Relaxed structures from a DFT study of gaseous Rh(PMe3); name: (trimethylphosphine)rhodium

They can include metastable forms and fragments. An ion may have rearranged or come apart. Learned potentials proposed many of the starting structures.

The neutral form of Rh(PMe3) (3 C, 9 H, 1 P and 1 Rh atoms, doublet), relaxed in ωB97X-D3(BJ):
14
pbc="F F F"
Rh -0.817 -2.62 0.677
C -1.392 0.736 0.447
P -0.194 -0.617 0.16
C 1.282 0.048 1.016
C 0.259 -0.307 -1.586
H -1.66 0.764 1.513
H -0.978 1.713 0.149
H -2.308 0.537 -0.129
H 2.141 -0.609 0.82
H 1.519 1.07 0.678
H 1.1 0.055 2.1
H 0.565 0.74 -1.744
H -0.602 -0.536 -2.23
H 1.085 -0.974 -1.871

The cation of Rh(PMe3) (3 C, 9 H, 1 P and 1 Rh atoms, charge +1, triplet), relaxed in ωB97X-D3(BJ):
14
pbc="F F F"
Rh -0.82 -2.604 0.665
C -1.423 0.751 0.461
P -0.158 -0.496 0.127
C 1.309 0.034 1.041
C 0.262 -0.315 -1.622
H -1.68 0.749 1.53
H -1.051 1.749 0.183
H -2.33 0.532 -0.122
H 2.149 -0.644 0.832
H 1.591 1.055 0.742
H 1.104 0.022 2.122
H 0.58 0.718 -1.828
H -0.613 -0.551 -2.245
H 1.081 -1 -1.886

The anion of Rh(PMe3) (3 C, 9 H, 1 P and 1 Rh atoms, charge -1, singlet), relaxed in ωB97X-D3(BJ):
14
pbc="F F F"
Rh -0.812 -2.597 0.677
C -1.376 0.73 0.442
P -0.219 -0.699 0.182
C 1.27 0.049 1.004
C 0.255 -0.305 -1.57
H -1.649 0.772 1.508
H -0.933 1.696 0.134
H -2.296 0.547 -0.133
H 2.14 -0.595 0.808
H 1.479 1.075 0.646
H 1.1 0.065 2.091
H 0.555 0.753 -1.699
H -0.601 -0.528 -2.224
H 1.086 -0.962 -1.866
